Relaxed structures from a DFT study of AlClI adsorbed on Al/Ni-terminated NiAl(110)

They can include metastable forms and reference structures, such as a clean host or a free molecule. Learned potentials proposed many of the starting structures, and made any amorphous part.

A slab (Al33ClINi32), relaxed in rev-vdW-DF2 with the first 32 atoms held:
67
Lattice="9.9787 0 0 -3.3262 9.408 0 0 0 22.5" pbc="T T F"
Ni 0 0 6
Al 2.495 0 6
Ni 4.989 0 6
Al 7.484 0 6
Al -0.832 2.352 6
Ni 1.663 2.352 6
Al 4.158 2.352 6
Ni 6.652 2.352 6
Ni -1.663 4.704 6
Al 0.832 4.704 6
Ni 3.326 4.704 6
Al 5.821 4.704 6
Al -2.495 7.056 6
Ni 0 7.056 6
Al 2.495 7.056 6
Ni 4.989 7.056 6
Al 0.832 1.176 8.037
Ni 3.326 1.176 8.037
Al 5.821 1.176 8.037
Ni 8.316 1.176 8.037
Ni 0 3.528 8.037
Al 2.495 3.528 8.037
Ni 4.989 3.528 8.037
Al 7.484 3.528 8.037
Al -0.832 5.88 8.037
Ni 1.663 5.88 8.037
Al 4.158 5.88 8.037
Ni 6.653 5.88 8.037
Ni -1.663 8.232 8.037
Al 0.832 8.232 8.037
Ni 3.326 8.232 8.037
Al 5.821 8.232 8.037
Ni 4.991 0.011 10.032
Ni 1.675 2.352 10.034
Ni 6.648 2.358 10.04
Al 0.834 4.7 10.038
Al 5.825 4.701 10.031
Ni 8.308 4.706 10.04
Ni -0.01 7.05 10.032
Ni -3.322 9.397 10.034
Al 4.162 9.407 10.038
Al -0.815 2.34 10.053
Al 4.161 2.352 10.072
Ni 3.345 4.706 10.063
Ni 4.994 7.038 10.063
Al -2.494 7.053 10.073
Al 2.484 7.064 10.061
Al -0.828 9.405 10.068
Ni 8.328 1.136 11.966
Ni 3.335 1.171 11.994
Ni 0.042 3.53 11.966
Ni 5.045 3.578 12.02
Ni 6.623 5.811 12.02
Ni 1.624 5.854 11.961
Ni -1.655 8.225 11.994
Ni 3.338 8.277 11.962
Al 7.566 3.47 12.116
Al 0.843 1.168 12.166
Al 5.823 1.196 12.18
Al 2.523 3.514 12.168
Al -0.85 5.872 12.179
Al 4.085 5.932 12.181
Al 0.835 8.23 12.153
Al 5.843 8.21 12.168
Al 5.845 4.683 14.029
I 3.961 6.018 15.237
Cl 7.136 3.772 15.467

A slab (Al33ClINi32), relaxed in rev-vdW-DF2 with the first 32 atoms held:
67
Lattice="9.9787 0 0 -3.3262 9.408 0 0 0 22.5" pbc="T T F"
Ni 0 0 6
Al 2.495 0 6
Ni 4.989 0 6
Al 7.484 0 6
Al -0.832 2.352 6
Ni 1.663 2.352 6
Al 4.158 2.352 6
Ni 6.652 2.352 6
Ni -1.663 4.704 6
Al 0.832 4.704 6
Ni 3.326 4.704 6
Al 5.821 4.704 6
Al -2.495 7.056 6
Ni 0 7.056 6
Al 2.495 7.056 6
Ni 4.989 7.056 6
Al 0.832 1.176 8.037
Ni 3.326 1.176 8.037
Al 5.821 1.176 8.037
Ni 8.316 1.176 8.037
Ni 0 3.528 8.037
Al 2.495 3.528 8.037
Ni 4.989 3.528 8.037
Al 7.484 3.528 8.037
Al -0.832 5.88 8.037
Ni 1.663 5.88 8.037
Al 4.158 5.88 8.037
Ni 6.653 5.88 8.037
Ni -1.663 8.232 8.037
Al 0.832 8.232 8.037
Ni 3.326 8.232 8.037
Al 5.821 8.232 8.037
Ni 4.991 0.012 10.032
Ni 1.675 2.351 10.034
Ni 6.648 2.358 10.04
Al 0.834 4.7 10.038
Al 5.825 4.701 10.032
Ni 8.309 4.706 10.04
Ni -0.01 7.05 10.031
Ni -3.322 9.397 10.033
Al 4.162 9.407 10.037
Al -0.815 2.34 10.052
Al 4.161 2.353 10.073
Ni 3.345 4.706 10.064
Ni 4.994 7.037 10.064
Al -2.494 7.052 10.073
Al 2.484 7.064 10.061
Al -0.828 9.405 10.067
Ni 8.329 1.135 11.966
Ni 3.336 1.169 11.993
Ni 0.043 3.529 11.966
Ni 5.046 3.577 12.022
Ni 6.626 5.809 12.023
Ni 1.625 5.852 11.961
Ni -1.653 8.225 11.994
Ni 3.339 8.278 11.96
Al 7.566 3.47 12.114
Al 0.844 1.167 12.166
Al 5.824 1.195 12.18
Al 2.524 3.513 12.168
Al -0.848 5.871 12.179
Al 4.086 5.931 12.182
Al 0.836 8.229 12.153
Al 5.845 8.209 12.168
Al 5.844 4.685 14.033
I 3.946 6.035 15.219
Cl 7.097 3.786 15.511

A slab (Al33ClINi32), relaxed in rev-vdW-DF2 with the first 32 atoms held:
67
Lattice="9.9787 0 0 -3.3262 9.408 0 0 0 22.5" pbc="T T F"
Ni 0 0 6
Al 2.495 0 6
Ni 4.989 0 6
Al 7.484 0 6
Al -0.832 2.352 6
Ni 1.663 2.352 6
Al 4.158 2.352 6
Ni 6.652 2.352 6
Ni -1.663 4.704 6
Al 0.832 4.704 6
Ni 3.326 4.704 6
Al 5.821 4.704 6
Al -2.495 7.056 6
Ni 0 7.056 6
Al 2.495 7.056 6
Ni 4.989 7.056 6
Al 0.832 1.176 8.037
Ni 3.326 1.176 8.037
Al 5.821 1.176 8.037
Ni 8.316 1.176 8.037
Ni 0 3.528 8.037
Al 2.495 3.528 8.037
Ni 4.989 3.528 8.037
Al 7.484 3.528 8.037
Al -0.832 5.88 8.037
Ni 1.663 5.88 8.037
Al 4.158 5.88 8.037
Ni 6.653 5.88 8.037
Ni -1.663 8.232 8.037
Al 0.832 8.232 8.037
Ni 3.326 8.232 8.037
Al 5.821 8.232 8.037
Ni 4.981 0.002 10.04
Ni 6.642 2.346 10.032
Ni -1.661 4.716 10.032
Al 0.836 4.703 10.038
Ni 3.33 4.693 10.034
Ni -0.004 7.063 10.04
Ni 5.001 7.056 10.033
Al -0.828 9.405 10.032
Al 4.16 9.404 10.038
Ni 0.019 0.003 10.063
Ni 1.667 2.333 10.063
Al 4.158 2.348 10.073
Al 9.136 2.36 10.061
Al 5.825 4.702 10.067
Al 2.511 7.044 10.052
Al -2.491 7.057 10.073
Ni 3.296 1.106 12.022
Ni 8.276 1.15 11.961
Ni 4.997 3.522 11.994
Ni 0.012 3.574 11.961
Ni 1.676 5.84 11.966
Ni 6.661 5.875 11.994
Ni 3.368 8.233 11.965
Ni -1.607 8.282 12.022
Al 0.914 8.174 12.117
Al 0.758 1.228 12.182
Al 5.802 1.168 12.179
Al 2.517 3.506 12.169
Al 7.487 3.526 12.153
Al -0.83 5.9 12.179
Al 4.17 5.872 12.166
Al 5.849 8.219 12.168
Al -0.807 9.39 14.031
I 0.622 1.319 15.23
Cl 0.471 8.493 15.488

A slab (Al33ClINi32), relaxed in rev-vdW-DF2 with the first 32 atoms held:
67
Lattice="9.9787 0 0 -3.3262 9.408 0 0 0 22.5" pbc="T T F"
Ni 0 0 6
Al 2.495 0 6
Ni 4.989 0 6
Al 7.484 0 6
Al -0.832 2.352 6
Ni 1.663 2.352 6
Al 4.158 2.352 6
Ni 6.652 2.352 6
Ni -1.663 4.704 6
Al 0.832 4.704 6
Ni 3.326 4.704 6
Al 5.821 4.704 6
Al -2.495 7.056 6
Ni 0 7.056 6
Al 2.495 7.056 6
Ni 4.989 7.056 6
Al 0.832 1.176 8.037
Ni 3.326 1.176 8.037
Al 5.821 1.176 8.037
Ni 8.316 1.176 8.037
Ni 0 3.528 8.037
Al 2.495 3.528 8.037
Ni 4.989 3.528 8.037
Al 7.484 3.528 8.037
Al -0.832 5.88 8.037
Ni 1.663 5.88 8.037
Al 4.158 5.88 8.037
Ni 6.653 5.88 8.037
Ni -1.663 8.232 8.037
Al 0.832 8.232 8.037
Ni 3.326 8.232 8.037
Al 5.821 8.232 8.037
Al 4.163 2.349 10.042
Ni 3.311 4.709 10.047
Al 5.815 4.704 10.035
Ni 0.01 7.044 10.047
Ni 4.987 7.045 10.026
Al 2.502 7.066 10.036
Al 7.479 7.061 10.042
Al -0.831 9.403 10.035
Ni 1.653 9.402 10.026
Ni 9.964 0.02 10.063
Ni 6.675 2.345 10.063
Al -0.823 2.366 10.106
Ni 1.649 2.37 10.066
Ni -1.643 4.697 10.067
Al 0.824 4.694 10.079
Al 4.152 9.401 10.073
Ni 3.34 1.148 11.968
Ni 8.279 1.124 12.021
Ni 5.011 3.521 11.963
Ni 1.696 5.928 11.998
Ni 6.621 5.885 11.968
Ni 3.3 8.195 11.991
Ni -1.677 8.251 11.963
Al 0.888 1.146 12.107
Al 5.797 1.149 12.146
Al 2.583 3.489 12.126
Al 7.436 3.572 12.108
Al -0.897 5.951 12.126
Al 5.803 8.202 12.147
Ni 0.073 3.63 12.2
Al 4.161 5.865 12.183
Al 0.815 8.23 12.183
Al 1.06 5.022 13.958
I 9.051 2.246 14.299
Cl 1.113 5.075 16.063

A slab (Al33ClINi32), relaxed in rev-vdW-DF2 with the first 32 atoms held:
67
Lattice="9.9787 0 0 -3.3262 9.408 0 0 0 22.5" pbc="T T F"
Ni 0 0 6
Al 2.495 0 6
Ni 4.989 0 6
Al 7.484 0 6
Al -0.832 2.352 6
Ni 1.663 2.352 6
Al 4.158 2.352 6
Ni 6.652 2.352 6
Ni -1.663 4.704 6
Al 0.832 4.704 6
Ni 3.326 4.704 6
Al 5.821 4.704 6
Al -2.495 7.056 6
Ni 0 7.056 6
Al 2.495 7.056 6
Ni 4.989 7.056 6
Al 0.832 1.176 8.037
Ni 3.326 1.176 8.037
Al 5.821 1.176 8.037
Ni 8.316 1.176 8.037
Ni 0 3.528 8.037
Al 2.495 3.528 8.037
Ni 4.989 3.528 8.037
Al 7.484 3.528 8.037
Al -0.832 5.88 8.037
Ni 1.663 5.88 8.037
Al 4.158 5.88 8.037
Ni 6.653 5.88 8.037
Ni -1.663 8.232 8.037
Al 0.832 8.232 8.037
Ni 3.326 8.232 8.037
Al 5.821 8.232 8.037
Al 2.499 0.001 10.047
Ni 1.67 2.361 10.024
Ni -1.657 4.713 10.024
Al 0.834 4.707 10.046
Ni 3.327 4.691 10.037
Al 5.821 4.708 10.047
Al 2.482 7.038 10.049
Ni -0.012 7.052 10.037
Ni 4.961 7.065 10.038
Ni 1.681 9.384 10.038
Al 7.501 0.024 10.082
Ni 9.973 0.01 10.072
Al 4.161 2.344 10.051
Ni 6.664 2.35 10.071
Al 9.144 2.347 10.09
Al 7.476 7.056 10.051
Ni 3.318 1.174 11.973
Ni 4.994 3.53 11.978
Ni 0.032 3.572 11.971
Ni 1.651 5.862 11.982
Ni 6.654 5.871 11.974
Ni -1.662 8.236 11.977
Ni 3.312 8.21 12.003
Al 0.868 1.193 12.135
Al 5.773 1.173 12.119
Ni 8.337 1.204 12.113
Al 7.489 3.567 12.135
Al 5.834 8.185 12.119
Al 2.504 3.525 12.184
Al -0.837 5.887 12.183
Al 4.163 5.869 12.163
Al 0.819 8.233 12.161
Al 3.559 8.578 14.204
I 8.371 1.236 14.913
Cl 2.857 7.635 15.963
